Relaxed structures: F-43m AlAs(110) on P63/mmc MoS2(0001)

4 cells of AlAs(110) on 10 of MoS2(0001), with [001] along [1-100]; the film is strained by −1.0% and −3.0% in the plane and +1.5% along its normal. The learned potential PET-MAD placed the film on the substrate, for up to three pairs of terminations. DFT then relaxed up to 6 Å on each side of the interface, with the rest of the substrate held and the rest of the film rigid, and the same atoms of each slab alone.

The strained slab of F-43m AlAs(110) alone (36 Al and 36 As atoms), relaxed in r2SCAN+rVV10:
72
Lattice="0 5.4989 0 -15.8738 0 0 0 0 30.24" pbc="T T F"
As -11.947 3.284 6.743
As -7.979 3.284 6.742
As -4.01 3.284 6.742
As -0.042 3.284 6.742
Al -13.932 4.446 7.431
Al -9.963 4.446 7.431
Al -5.995 4.446 7.431
Al -2.026 4.446 7.431
Al -11.947 2.14 8.921
Al -7.978 2.14 8.921
Al -4.01 2.141 8.921
Al -0.042 2.141 8.921
As -13.931 0.733 9.046
As -9.963 0.732 9.046
As -5.994 0.732 9.046
As -2.026 0.733 9.046
As -11.947 3.448 11.025
As -7.978 3.447 11.025
As -4.01 3.447 11.025
As -0.041 3.448 11.025
Al -13.931 4.856 11.076
Al -9.962 4.856 11.076
Al -5.994 4.856 11.076
Al -2.026 4.856 11.076
As -13.931 0.727 13.085
As -9.963 0.727 13.085
As -5.994 0.727 13.085
As -2.026 0.727 13.085
Al -11.947 2.122 13.085
Al -7.978 2.122 13.085
Al -4.01 2.122 13.085
Al -0.042 2.122 13.085
As -11.947 3.476 15.118
As -7.978 3.476 15.118
As -4.01 3.476 15.118
As -0.041 3.476 15.118
Al -13.931 4.872 15.118
Al -9.963 4.872 15.118
Al -5.994 4.872 15.118
Al -2.026 4.872 15.118
As -13.931 0.727 17.152
As -9.963 0.727 17.152
As -5.994 0.727 17.152
As -2.026 0.727 17.152
Al -11.947 2.122 17.152
Al -7.978 2.122 17.152
Al -4.01 2.122 17.152
Al -0.042 2.122 17.152
As -11.947 3.446 19.206
As -7.978 3.446 19.206
As -4.01 3.446 19.206
As -0.042 3.446 19.206
Al -13.931 4.853 19.157
Al -9.962 4.853 19.157
Al -5.994 4.853 19.157
Al -2.025 4.853 19.157
As -13.932 0.729 21.181
As -9.964 0.729 21.181
As -5.995 0.729 21.181
As -2.027 0.729 21.181
Al -11.947 2.137 21.314
Al -7.979 2.137 21.314
Al -4.01 2.137 21.314
Al -0.042 2.137 21.314
Al -13.934 4.432 22.79
Al -9.966 4.432 22.79
Al -5.998 4.432 22.79
Al -2.029 4.432 22.79
As -11.951 3.278 23.485
As -7.982 3.278 23.485
As -4.014 3.278 23.485
As -0.045 3.278 23.485
